Relaxed structures from a DFT study of AsH3 adsorbed on bare TiN(100)

They can include metastable forms and reference structures, such as a clean host or a free molecule. Learned potentials proposed many of the starting structures, and made any amorphous part.

A slab (1 As, 3 H, 52 N and 52 Ti atoms), relaxed in r2SCAN+rVV10 with the first 52 atoms held:
108
Lattice="10.77 0 0 0 10.77 0 0 0 23" pbc="T T F"
N 0 0 5
Ti 2.071 0.414 5
N 4.142 0.828 5
Ti 6.213 1.243 5
N 8.285 1.657 5
Ti 10.356 2.071 5
N 1.657 2.485 5
Ti 3.728 2.9 5
N 5.799 3.314 5
Ti 7.87 3.728 5
N 9.941 4.142 5
Ti 1.243 4.557 5
N 3.314 4.971 5
Ti 5.385 5.385 5
N 7.456 5.799 5
Ti 9.527 6.213 5
N 0.828 6.628 5
Ti 2.9 7.042 5
N 4.971 7.456 5
Ti 7.042 7.87 5
N 9.113 8.285 5
Ti 0.414 8.699 5
N 2.485 9.113 5
Ti 4.557 9.527 5
N 6.628 9.941 5
Ti 8.699 10.356 5
Ti 0 0 7.112
N 2.071 0.414 7.112
Ti 4.142 0.828 7.112
N 6.213 1.243 7.112
Ti 8.285 1.657 7.112
N 10.356 2.071 7.112
Ti 1.657 2.485 7.112
N 3.728 2.9 7.112
Ti 5.799 3.314 7.112
N 7.87 3.728 7.112
Ti 9.941 4.142 7.112
N 1.243 4.557 7.112
Ti 3.314 4.971 7.112
N 5.385 5.385 7.112
Ti 7.456 5.799 7.112
N 9.527 6.213 7.112
Ti 0.828 6.628 7.112
N 2.9 7.042 7.112
Ti 4.971 7.456 7.112
N 7.042 7.87 7.112
Ti 9.113 8.285 7.112
N 0.414 8.699 7.112
Ti 2.485 9.113 7.112
N 4.557 9.527 7.112
Ti 6.628 9.941 7.112
N 8.699 10.356 7.112
N 0 0 9.23
Ti 2.056 0.412 9.233
N 4.14 0.828 9.24
Ti 6.216 1.243 9.218
N 8.286 1.657 9.24
Ti 10.359 2.055 9.233
N 1.657 2.484 9.241
Ti 3.728 2.899 9.22
N 5.799 3.313 9.238
Ti 7.871 3.728 9.221
N 9.942 4.14 9.24
Ti 1.243 4.554 9.218
N 3.313 4.971 9.238
Ti 5.385 5.385 9.22
N 7.457 5.799 9.238
Ti 9.527 6.216 9.218
N 0.827 6.63 9.24
Ti 2.899 7.041 9.22
N 4.971 7.457 9.238
Ti 7.042 7.871 9.22
N 9.113 8.286 9.24
Ti 0.411 8.715 9.234
N 2.484 9.113 9.241
Ti 4.554 9.527 9.218
N 6.63 9.942 9.24
Ti 8.715 10.359 9.235
Ti 4.143 0.827 11.228
Ti 8.278 1.662 11.229
Ti 1.661 2.491 11.23
Ti 5.796 3.313 11.228
Ti 9.942 4.144 11.228
Ti 3.313 4.973 11.229
Ti 7.456 5.796 11.228
Ti 0.827 6.626 11.228
Ti 4.973 7.456 11.229
Ti 9.108 8.277 11.229
Ti 2.492 9.109 11.23
Ti 6.625 9.942 11.229
Ti 0.004 0.001 11.29
N 2.085 0.417 11.378
N 6.213 1.244 11.383
N 10.352 2.086 11.379
N 3.729 2.901 11.383
N 7.869 3.729 11.383
N 1.244 4.557 11.383
N 5.385 5.385 11.383
N 9.526 6.212 11.383
N 2.901 7.04 11.383
N 7.04 7.869 11.383
N 0.417 8.684 11.38
N 4.557 9.526 11.383
N 8.684 10.352 11.382
As 10.67 10.738 14.047
H 9.794 0.947 14.799
H 10.135 9.52 14.768
H 1.091 0.139 14.966

A slab (1 As, 3 H, 52 N and 52 Ti atoms), relaxed in r2SCAN+rVV10 with the first 52 atoms held:
108
Lattice="10.77 0 0 0 10.77 0 0 0 23" pbc="T T F"
N 0 0 5
Ti 2.071 0.414 5
N 4.142 0.828 5
Ti 6.213 1.243 5
N 8.285 1.657 5
Ti 10.356 2.071 5
N 1.657 2.485 5
Ti 3.728 2.9 5
N 5.799 3.314 5
Ti 7.87 3.728 5
N 9.941 4.142 5
Ti 1.243 4.557 5
N 3.314 4.971 5
Ti 5.385 5.385 5
N 7.456 5.799 5
Ti 9.527 6.213 5
N 0.828 6.628 5
Ti 2.9 7.042 5
N 4.971 7.456 5
Ti 7.042 7.87 5
N 9.113 8.285 5
Ti 0.414 8.699 5
N 2.485 9.113 5
Ti 4.557 9.527 5
N 6.628 9.941 5
Ti 8.699 10.356 5
Ti 0 0 7.112
N 2.071 0.414 7.112
Ti 4.142 0.828 7.112
N 6.213 1.243 7.112
Ti 8.285 1.657 7.112
N 10.356 2.071 7.112
Ti 1.657 2.485 7.112
N 3.728 2.9 7.112
Ti 5.799 3.314 7.112
N 7.87 3.728 7.112
Ti 9.941 4.142 7.112
N 1.243 4.557 7.112
Ti 3.314 4.971 7.112
N 5.385 5.385 7.112
Ti 7.456 5.799 7.112
N 9.527 6.213 7.112
Ti 0.828 6.628 7.112
N 2.9 7.042 7.112
Ti 4.971 7.456 7.112
N 7.042 7.87 7.112
Ti 9.113 8.285 7.112
N 0.414 8.699 7.112
Ti 2.485 9.113 7.112
N 4.557 9.527 7.112
Ti 6.628 9.941 7.112
N 8.699 10.356 7.112
N 10.767 -0.001 9.24
Ti 2.074 0.414 9.218
N 4.144 0.828 9.241
Ti 6.216 1.227 9.234
N 8.284 1.655 9.24
Ti 10.356 2.07 9.22
N 1.657 2.485 9.238
Ti 3.729 2.9 9.22
N 5.8 3.311 9.24
Ti 7.87 3.725 9.218
N 9.941 4.142 9.238
Ti 1.243 4.557 9.22
N 3.315 4.971 9.238
Ti 5.385 5.388 9.218
N 7.455 5.802 9.24
Ti 9.527 6.213 9.22
N 0.828 6.629 9.238
Ti 2.899 7.042 9.22
N 4.971 7.457 9.241
Ti 7.039 7.886 9.234
N 9.112 8.285 9.24
Ti 0.411 8.699 9.218
N 2.488 9.114 9.24
Ti 4.572 9.53 9.233
N 6.627 9.941 9.23
Ti 8.682 10.353 9.235
Ti 0.002 -0.001 11.229
Ti 4.136 0.833 11.23
Ti 8.289 1.664 11.229
Ti 1.655 2.485 11.229
Ti 5.8 3.315 11.228
Ti 9.941 4.145 11.228
Ti 3.314 4.969 11.229
Ti 7.456 5.798 11.228
Ti 0.831 6.628 11.228
Ti 4.966 7.45 11.23
Ti 9.119 8.28 11.229
Ti 2.485 9.114 11.228
Ti 6.623 9.94 11.29
N 2.07 0.415 11.383
N 6.211 1.257 11.38
N 10.357 2.073 11.383
N 3.727 2.901 11.383
N 7.872 3.729 11.383
N 1.243 4.557 11.383
N 5.384 5.384 11.383
N 9.529 6.212 11.383
N 2.898 7.04 11.383
N 7.046 7.856 11.379
N 0.415 8.698 11.383
N 4.543 9.524 11.378
N 8.714 10.359 11.382
As 6.734 9.977 14.048
H 7.319 0.408 14.759
H 7.574 8.97 14.801
H 5.542 9.858 14.975

A slab (1 As, 3 H, 52 N and 52 Ti atoms), relaxed in r2SCAN+rVV10 with the first 52 atoms held:
108
Lattice="10.77 0 0 0 10.77 0 0 0 23" pbc="T T F"
N 0 0 5
Ti 2.071 0.414 5
N 4.142 0.828 5
Ti 6.213 1.243 5
N 8.285 1.657 5
Ti 10.356 2.071 5
N 1.657 2.485 5
Ti 3.728 2.9 5
N 5.799 3.314 5
Ti 7.87 3.728 5
N 9.941 4.142 5
Ti 1.243 4.557 5
N 3.314 4.971 5
Ti 5.385 5.385 5
N 7.456 5.799 5
Ti 9.527 6.213 5
N 0.828 6.628 5
Ti 2.9 7.042 5
N 4.971 7.456 5
Ti 7.042 7.87 5
N 9.113 8.285 5
Ti 0.414 8.699 5
N 2.485 9.113 5
Ti 4.557 9.527 5
N 6.628 9.941 5
Ti 8.699 10.356 5
Ti 0 0 7.112
N 2.071 0.414 7.112
Ti 4.142 0.828 7.112
N 6.213 1.243 7.112
Ti 8.285 1.657 7.112
N 10.356 2.071 7.112
Ti 1.657 2.485 7.112
N 3.728 2.9 7.112
Ti 5.799 3.314 7.112
N 7.87 3.728 7.112
Ti 9.941 4.142 7.112
N 1.243 4.557 7.112
Ti 3.314 4.971 7.112
N 5.385 5.385 7.112
Ti 7.456 5.799 7.112
N 9.527 6.213 7.112
Ti 0.828 6.628 7.112
N 2.9 7.042 7.112
Ti 4.971 7.456 7.112
N 7.042 7.87 7.112
Ti 9.113 8.285 7.112
N 0.414 8.699 7.112
Ti 2.485 9.113 7.112
N 4.557 9.527 7.112
Ti 6.628 9.941 7.112
N 8.699 10.356 7.112
N 10.768 0 9.241
Ti 2.068 0.414 9.218
N 4.145 0.829 9.24
Ti 6.23 1.246 9.234
N 8.285 1.657 9.229
Ti 10.34 2.069 9.234
N 1.654 2.484 9.24
Ti 3.731 2.9 9.218
N 5.801 3.314 9.24
Ti 7.873 3.712 9.233
N 9.941 4.141 9.241
Ti 1.243 4.556 9.22
N 3.314 4.97 9.238
Ti 5.385 5.385 9.22
N 7.457 5.797 9.24
Ti 9.527 6.211 9.218
N 0.828 6.628 9.238
Ti 2.9 7.042 9.22
N 4.972 7.456 9.238
Ti 7.042 7.874 9.218
N 9.112 8.287 9.24
Ti 0.413 8.698 9.22
N 2.485 9.114 9.238
Ti 4.557 9.528 9.221
N 6.628 9.943 9.24
Ti 8.696 10.372 9.235
Ti 4.14 0.829 11.228
Ti 1.658 2.484 11.228
Ti 5.793 3.319 11.229
Ti 9.946 4.149 11.23
Ti 3.312 4.97 11.229
Ti 7.457 5.8 11.228
Ti 0.828 6.63 11.229
Ti 4.971 7.453 11.229
Ti 9.112 8.283 11.229
Ti 2.488 9.113 11.229
Ti 6.623 9.935 11.229
Ti 0.007 10.766 11.23
Ti 8.286 1.661 11.29
N 2.072 0.413 11.383
N 6.199 1.239 11.38
N 10.37 2.074 11.379
N 3.727 2.901 11.383
N 7.867 3.742 11.378
N 1.244 4.558 11.383
N 5.383 5.386 11.383
N 9.529 6.214 11.383
N 2.9 7.042 11.383
N 7.041 7.869 11.383
N 0.416 8.697 11.383
N 4.555 9.525 11.383
N 8.702 10.34 11.381
As 8.239 1.571 14.045
H 7.453 0.479 14.736
H 9.487 1.372 14.879
H 7.687 2.681 14.914

A slab (1 As, 3 H, 52 N and 52 Ti atoms), relaxed in rev-vdW-DF2 with the first 52 atoms held:
108
Lattice="10.7851 0 0 0 10.7851 0 0 0 23.0322" pbc="T T F"
N 0 0 5.007
Ti 2.074 0.415 5.007
N 4.148 0.829 5.007
Ti 6.222 1.245 5.007
N 8.297 1.659 5.007
Ti 10.37 2.074 5.007
N 1.659 2.489 5.007
Ti 3.733 2.904 5.007
N 5.807 3.319 5.007
Ti 7.881 3.733 5.007
N 9.955 4.148 5.007
Ti 1.245 4.563 5.007
N 3.319 4.978 5.007
Ti 5.393 5.393 5.007
N 7.466 5.807 5.007
Ti 9.54 6.222 5.007
N 0.829 6.637 5.007
Ti 2.904 7.052 5.007
N 4.978 7.466 5.007
Ti 7.052 7.881 5.007
N 9.126 8.297 5.007
Ti 0.415 8.711 5.007
N 2.489 9.126 5.007
Ti 4.563 9.54 5.007
N 6.637 9.955 5.007
Ti 8.711 10.37 5.007
Ti 0 0 7.122
N 2.074 0.415 7.122
Ti 4.148 0.829 7.122
N 6.222 1.245 7.122
Ti 8.297 1.659 7.122
N 10.37 2.074 7.122
Ti 1.659 2.489 7.122
N 3.733 2.904 7.122
Ti 5.807 3.319 7.122
N 7.881 3.733 7.122
Ti 9.955 4.148 7.122
N 1.245 4.563 7.122
Ti 3.319 4.978 7.122
N 5.393 5.393 7.122
Ti 7.466 5.807 7.122
N 9.54 6.222 7.122
Ti 0.829 6.637 7.122
N 2.904 7.052 7.122
Ti 4.978 7.466 7.122
N 7.052 7.881 7.122
Ti 9.126 8.297 7.122
N 0.415 8.711 7.122
Ti 2.489 9.126 7.122
N 4.563 9.54 7.122
Ti 6.637 9.955 7.122
N 8.711 10.37 7.122
Ti 2.076 0.415 9.227
Ti 6.225 1.229 9.243
Ti 10.371 2.074 9.229
Ti 3.734 2.904 9.229
Ti 7.881 3.731 9.227
Ti 1.245 4.563 9.229
Ti 5.393 5.395 9.227
Ti 9.54 6.222 9.229
Ti 2.903 7.052 9.229
Ti 7.049 7.897 9.243
Ti 0.412 8.711 9.228
Ti 4.578 9.543 9.242
N 6.637 9.956 9.241
Ti 8.695 10.367 9.244
N 10.782 -0.001 9.253
N 4.149 0.83 9.254
N 8.296 1.658 9.253
N 1.659 2.488 9.252
N 5.808 3.316 9.253
N 9.955 4.148 9.252
N 3.319 4.978 9.252
N 7.466 5.81 9.253
N 0.83 6.638 9.252
N 4.978 7.468 9.254
N 9.125 8.296 9.253
N 2.491 9.127 9.253
Ti 0.002 -0.001 11.243
Ti 4.141 0.834 11.244
Ti 8.301 1.666 11.243
Ti 1.657 2.489 11.243
Ti 5.808 3.319 11.243
Ti 9.956 4.151 11.243
Ti 3.319 4.976 11.243
Ti 7.466 5.806 11.243
Ti 0.832 6.637 11.243
Ti 4.973 7.46 11.244
Ti 9.133 8.291 11.243
Ti 2.488 9.126 11.243
Ti 6.633 9.955 11.299
N 2.073 0.416 11.397
N 6.22 1.258 11.394
N 10.372 2.076 11.396
N 3.732 2.905 11.397
N 7.883 3.734 11.397
N 1.245 4.563 11.396
N 5.391 5.392 11.397
N 9.542 6.221 11.397
N 2.902 7.05 11.397
N 7.055 7.868 11.395
N 0.416 8.71 11.397
N 4.55 9.537 11.393
N 8.725 10.373 11.397
As 6.721 9.969 14.069
H 7.122 0.442 14.84
H 7.689 9.055 14.822
H 5.528 9.65 14.973

A slab (1 As, 3 H, 52 N and 52 Ti atoms), relaxed in vdW-DF2 with the first 52 atoms held:
108
Lattice="11.0371 0 0 0 11.0371 0 0 0 23.5704" pbc="T T F"
N 0 0 5.124
Ti 2.122 0.424 5.124
N 4.245 0.849 5.124
Ti 6.367 1.274 5.124
N 8.491 1.698 5.124
Ti 10.613 2.122 5.124
N 1.698 2.547 5.124
Ti 3.821 2.972 5.124
N 5.943 3.396 5.124
Ti 8.065 3.821 5.124
N 10.188 4.245 5.124
Ti 1.274 4.67 5.124
N 3.396 5.094 5.124
Ti 5.519 5.519 5.124
N 7.641 5.943 5.124
Ti 9.763 6.367 5.124
N 0.849 6.792 5.124
Ti 2.972 7.217 5.124
N 5.094 7.641 5.124
Ti 7.217 8.065 5.124
N 9.339 8.491 5.124
Ti 0.424 8.915 5.124
N 2.547 9.339 5.124
Ti 4.67 9.763 5.124
N 6.792 10.188 5.124
Ti 8.915 10.613 5.124
Ti 0 0 7.288
N 2.122 0.424 7.288
Ti 4.245 0.849 7.288
N 6.367 1.274 7.288
Ti 8.491 1.698 7.288
N 10.613 2.122 7.288
Ti 1.698 2.547 7.288
N 3.821 2.972 7.288
Ti 5.943 3.396 7.288
N 8.065 3.821 7.288
Ti 10.188 4.245 7.288
N 1.274 4.67 7.288
Ti 3.396 5.094 7.288
N 5.519 5.519 7.288
Ti 7.641 5.943 7.288
N 9.763 6.367 7.288
Ti 0.849 6.792 7.288
N 2.972 7.217 7.288
Ti 5.094 7.641 7.288
N 7.217 8.065 7.288
Ti 9.339 8.491 7.288
N 0.424 8.915 7.288
Ti 2.547 9.339 7.288
N 4.67 9.763 7.288
Ti 6.792 10.188 7.288
N 8.915 10.613 7.288
Ti 2.125 0.424 9.444
Ti 10.613 2.122 9.447
Ti 3.821 2.972 9.447
Ti 8.065 3.817 9.445
Ti 1.274 4.67 9.447
Ti 5.519 5.521 9.445
Ti 9.763 6.367 9.447
Ti 2.971 7.217 9.447
Ti 0.421 8.915 9.445
N 11.035 -0.001 9.481
N 4.246 0.849 9.481
Ti 6.371 1.255 9.463
N 8.49 1.697 9.48
N 1.698 2.546 9.479
N 5.944 3.394 9.481
N 10.187 4.245 9.478
N 3.397 5.094 9.478
N 7.64 5.945 9.481
N 0.849 6.793 9.478
N 5.094 7.642 9.48
Ti 7.213 8.084 9.464
N 9.338 8.49 9.479
N 2.549 9.34 9.481
Ti 4.688 9.767 9.463
N 6.792 10.188 9.47
Ti 8.896 10.609 9.464
Ti 4.235 0.856 11.514
Ti 8.497 1.708 11.513
Ti 1.694 2.547 11.514
Ti 5.945 3.396 11.514
Ti 10.188 4.25 11.514
Ti 3.397 5.089 11.514
Ti 7.64 5.942 11.514
Ti 0.854 6.793 11.514
Ti 5.087 7.631 11.514
Ti 9.349 8.483 11.513
Ti 2.547 9.34 11.514
Ti 0.001 11.035 11.514
Ti 6.788 10.189 11.573
N 2.121 0.426 11.652
N 6.365 1.286 11.651
N 10.614 2.124 11.652
N 3.819 2.973 11.652
N 8.067 3.822 11.652
N 1.274 4.67 11.651
N 5.517 5.517 11.652
N 9.766 6.367 11.652
N 2.971 7.215 11.652
N 7.22 8.052 11.652
N 0.426 8.913 11.652
N 4.657 9.76 11.651
N 8.928 10.615 11.653
As 6.866 10.169 14.501
H 7.912 9.321 15.238
H 7.147 0.398 15.323
H 5.701 9.711 15.391

A slab (1 As, 3 H, 52 N and 52 Ti atoms), relaxed in RPBE with the first 52 atoms held:
108
Lattice="10.896 0 0 0 10.896 0 0 0 23.2691" pbc="T T F"
N 0 0 5.058
Ti 2.095 0.419 5.058
N 4.191 0.838 5.058
Ti 6.286 1.258 5.058
N 8.382 1.676 5.058
Ti 10.477 2.095 5.058
N 1.676 2.514 5.058
Ti 3.772 2.934 5.058
N 5.867 3.353 5.058
Ti 7.962 3.772 5.058
N 10.057 4.191 5.058
Ti 1.258 4.61 5.058
N 3.353 5.029 5.058
Ti 5.448 5.448 5.058
N 7.543 5.867 5.058
Ti 9.639 6.286 5.058
N 0.838 6.706 5.058
Ti 2.934 7.124 5.058
N 5.029 7.543 5.058
Ti 7.124 7.962 5.058
N 9.22 8.382 5.058
Ti 0.419 8.801 5.058
N 2.514 9.22 5.058
Ti 4.61 9.639 5.058
N 6.706 10.057 5.058
Ti 8.801 10.477 5.058
Ti 0 0 7.195
N 2.095 0.419 7.195
Ti 4.191 0.838 7.195
N 6.286 1.258 7.195
Ti 8.382 1.676 7.195
N 10.477 2.095 7.195
Ti 1.676 2.514 7.195
N 3.772 2.934 7.195
Ti 5.867 3.353 7.195
N 7.962 3.772 7.195
Ti 10.057 4.191 7.195
N 1.258 4.61 7.195
Ti 3.353 5.029 7.195
N 5.448 5.448 7.195
Ti 7.543 5.867 7.195
N 9.639 6.286 7.195
Ti 0.838 6.706 7.195
N 2.934 7.124 7.195
Ti 5.029 7.543 7.195
N 7.124 7.962 7.195
Ti 9.22 8.382 7.195
N 0.419 8.801 7.195
Ti 2.514 9.22 7.195
N 4.61 9.639 7.195
Ti 6.706 10.057 7.195
N 8.801 10.477 7.195
N 10.894 -0.001 9.345
Ti 2.098 0.419 9.326
N 4.192 0.838 9.346
Ti 6.289 1.243 9.341
N 8.381 1.675 9.345
Ti 10.477 2.095 9.328
N 1.676 2.514 9.344
Ti 3.772 2.934 9.328
N 5.868 3.35 9.345
Ti 7.962 3.769 9.327
N 10.057 4.191 9.344
Ti 1.257 4.61 9.327
N 3.353 5.029 9.344
Ti 5.448 5.45 9.326
N 7.543 5.869 9.345
Ti 9.638 6.286 9.328
N 0.838 6.706 9.344
Ti 2.933 7.125 9.328
N 5.029 7.545 9.346
Ti 7.122 7.976 9.341
N 9.218 8.382 9.345
Ti 0.417 8.801 9.327
N 2.517 9.22 9.345
Ti 4.624 9.641 9.34
N 6.705 10.058 9.348
Ti 8.786 10.474 9.341
Ti 0.002 -0.001 11.349
Ti 1.674 2.515 11.35
Ti 5.868 3.354 11.349
Ti 10.058 4.194 11.349
Ti 3.353 5.026 11.35
Ti 7.543 5.866 11.349
Ti 0.841 6.705 11.349
Ti 2.514 9.22 11.349
Ti 4.184 0.843 11.35
Ti 8.386 1.683 11.35
Ti 5.024 7.537 11.35
Ti 9.226 8.377 11.35
Ti 6.703 10.057 11.412
N 2.095 0.42 11.522
N 6.283 1.27 11.519
N 10.478 2.097 11.522
N 3.77 2.935 11.522
N 7.964 3.772 11.522
N 1.257 4.61 11.522
N 5.447 5.447 11.522
N 9.64 6.285 11.522
N 2.932 7.123 11.522
N 7.128 7.949 11.519
N 0.42 8.799 11.522
N 4.597 9.636 11.518
N 8.814 10.48 11.521
As 6.76 10.069 14.392
H 7.224 0.396 15.191
H 7.635 9.098 15.193
H 5.53 9.839 15.279

A slab (52 N and 52 Ti atoms), relaxed in rev-vdW-DF2 with the first 52 atoms held:
104
Lattice="10.7851 0 0 0 10.7851 0 0 0 23.0322" pbc="T T F"
N 0 0 5.007
Ti 2.074 0.415 5.007
N 4.148 0.829 5.007
Ti 6.222 1.245 5.007
N 8.297 1.659 5.007
Ti 10.37 2.074 5.007
N 1.659 2.489 5.007
Ti 3.733 2.904 5.007
N 5.807 3.319 5.007
Ti 7.881 3.733 5.007
N 9.955 4.148 5.007
Ti 1.245 4.563 5.007
N 3.319 4.978 5.007
Ti 5.393 5.393 5.007
N 7.466 5.807 5.007
Ti 9.54 6.222 5.007
N 0.829 6.637 5.007
Ti 2.904 7.052 5.007
N 4.978 7.466 5.007
Ti 7.052 7.881 5.007
N 9.126 8.297 5.007
Ti 0.415 8.711 5.007
N 2.489 9.126 5.007
Ti 4.563 9.54 5.007
N 6.637 9.955 5.007
Ti 8.711 10.37 5.007
Ti 0 0 7.122
N 2.074 0.415 7.122
Ti 4.148 0.829 7.122
N 6.222 1.245 7.122
Ti 8.297 1.659 7.122
N 10.37 2.074 7.122
Ti 1.659 2.489 7.122
N 3.733 2.904 7.122
Ti 5.807 3.319 7.122
N 7.881 3.733 7.122
Ti 9.955 4.148 7.122
N 1.245 4.563 7.122
Ti 3.319 4.978 7.122
N 5.393 5.393 7.122
Ti 7.466 5.807 7.122
N 9.54 6.222 7.122
Ti 0.829 6.637 7.122
N 2.904 7.052 7.122
Ti 4.978 7.466 7.122
N 7.052 7.881 7.122
Ti 9.126 8.297 7.122
N 0.415 8.711 7.122
Ti 2.489 9.126 7.122
N 4.563 9.54 7.122
Ti 6.637 9.955 7.122
N 8.711 10.37 7.122
Ti 2.074 0.415 9.232
Ti 6.222 1.244 9.231
Ti 10.37 2.074 9.232
Ti 3.733 2.904 9.232
Ti 7.881 3.733 9.232
Ti 1.244 4.563 9.231
Ti 5.393 5.393 9.232
Ti 9.54 6.222 9.232
Ti 2.904 7.052 9.231
Ti 7.052 7.881 9.232
Ti 0.415 8.711 9.232
Ti 4.563 9.541 9.232
Ti 8.711 10.37 9.232
N 0 0 9.253
N 4.148 0.83 9.253
N 8.296 1.659 9.253
N 1.659 2.489 9.253
N 5.807 3.318 9.253
N 9.955 4.148 9.253
N 3.318 4.978 9.253
N 7.467 5.807 9.253
N 0.83 6.637 9.253
N 4.978 7.467 9.253
N 9.126 8.296 9.253
N 2.489 9.126 9.253
N 6.637 9.955 9.253
Ti 0 0 11.245
Ti 4.148 0.83 11.245
Ti 8.296 1.659 11.245
Ti 1.659 2.489 11.245
Ti 5.807 3.318 11.245
Ti 9.955 4.148 11.245
Ti 3.318 4.978 11.245
Ti 7.466 5.807 11.245
Ti 0.83 6.637 11.245
Ti 4.978 7.467 11.245
Ti 9.126 8.296 11.245
Ti 2.489 9.126 11.245
Ti 6.637 9.956 11.245
N 2.074 0.415 11.397
N 6.222 1.244 11.397
N 10.37 2.074 11.397
N 3.733 2.904 11.397
N 7.881 3.733 11.397
N 1.244 4.563 11.397
N 5.392 5.393 11.397
N 9.541 6.222 11.397
N 2.904 7.052 11.397
N 7.052 7.881 11.397
N 0.415 8.711 11.397
N 4.563 9.541 11.397
N 8.711 10.37 11.397

A slab (52 N and 52 Ti atoms), relaxed in vdW-DF2 with the first 52 atoms held:
104
Lattice="11.0371 0 0 0 11.0371 0 0 0 23.5704" pbc="T T F"
N 0 0 5.124
Ti 2.122 0.424 5.124
N 4.245 0.849 5.124
Ti 6.367 1.274 5.124
N 8.491 1.698 5.124
Ti 10.613 2.122 5.124
N 1.698 2.547 5.124
Ti 3.821 2.972 5.124
N 5.943 3.396 5.124
Ti 8.065 3.821 5.124
N 10.188 4.245 5.124
Ti 1.274 4.67 5.124
N 3.396 5.094 5.124
Ti 5.519 5.519 5.124
N 7.641 5.943 5.124
Ti 9.763 6.367 5.124
N 0.849 6.792 5.124
Ti 2.972 7.217 5.124
N 5.094 7.641 5.124
Ti 7.217 8.065 5.124
N 9.339 8.491 5.124
Ti 0.424 8.915 5.124
N 2.547 9.339 5.124
Ti 4.67 9.763 5.124
N 6.792 10.188 5.124
Ti 8.915 10.613 5.124
Ti 0 0 7.288
N 2.122 0.424 7.288
Ti 4.245 0.849 7.288
N 6.367 1.274 7.288
Ti 8.491 1.698 7.288
N 10.613 2.122 7.288
Ti 1.698 2.547 7.288
N 3.821 2.972 7.288
Ti 5.943 3.396 7.288
N 8.065 3.821 7.288
Ti 10.188 4.245 7.288
N 1.274 4.67 7.288
Ti 3.396 5.094 7.288
N 5.519 5.519 7.288
Ti 7.641 5.943 7.288
N 9.763 6.367 7.288
Ti 0.849 6.792 7.288
N 2.972 7.217 7.288
Ti 5.094 7.641 7.288
N 7.217 8.065 7.288
Ti 9.339 8.491 7.288
N 0.424 8.915 7.288
Ti 2.547 9.339 7.288
N 4.67 9.763 7.288
Ti 6.792 10.188 7.288
N 8.915 10.613 7.288
Ti 2.123 0.424 9.449
Ti 6.368 1.274 9.449
Ti 10.613 2.123 9.449
Ti 3.821 2.972 9.449
Ti 8.065 3.821 9.449
Ti 1.273 4.67 9.449
Ti 5.519 5.519 9.449
Ti 9.764 6.368 9.449
Ti 2.972 7.216 9.449
Ti 7.217 8.066 9.449
Ti 0.424 8.915 9.449
Ti 4.67 9.764 9.449
Ti 8.915 10.613 9.449
N 0 0 9.48
N 4.245 0.849 9.48
N 8.49 1.698 9.48
N 1.698 2.547 9.48
N 5.943 3.396 9.48
N 10.188 4.245 9.48
N 3.396 5.094 9.48
N 7.641 5.943 9.48
N 0.849 6.792 9.48
N 5.094 7.641 9.48
N 9.339 8.49 9.48
N 2.547 9.339 9.48
N 6.792 10.188 9.48
Ti 0 0 11.516
Ti 4.245 0.849 11.516
Ti 8.49 1.698 11.516
Ti 1.698 2.547 11.516
Ti 5.943 3.396 11.516
Ti 10.188 4.245 11.516
Ti 3.396 5.094 11.516
Ti 7.641 5.943 11.516
Ti 0.849 6.792 11.516
Ti 5.094 7.641 11.516
Ti 9.339 8.49 11.516
Ti 2.547 9.339 11.516
Ti 6.792 10.188 11.516
N 2.123 0.424 11.652
N 6.368 1.274 11.652
N 10.613 2.123 11.653
N 3.821 2.972 11.652
N 8.066 3.821 11.653
N 1.273 4.67 11.652
N 5.518 5.519 11.653
N 9.764 6.368 11.652
N 2.972 7.216 11.652
N 7.216 8.066 11.653
N 0.424 8.915 11.653
N 4.67 9.764 11.653
N 8.915 10.613 11.653
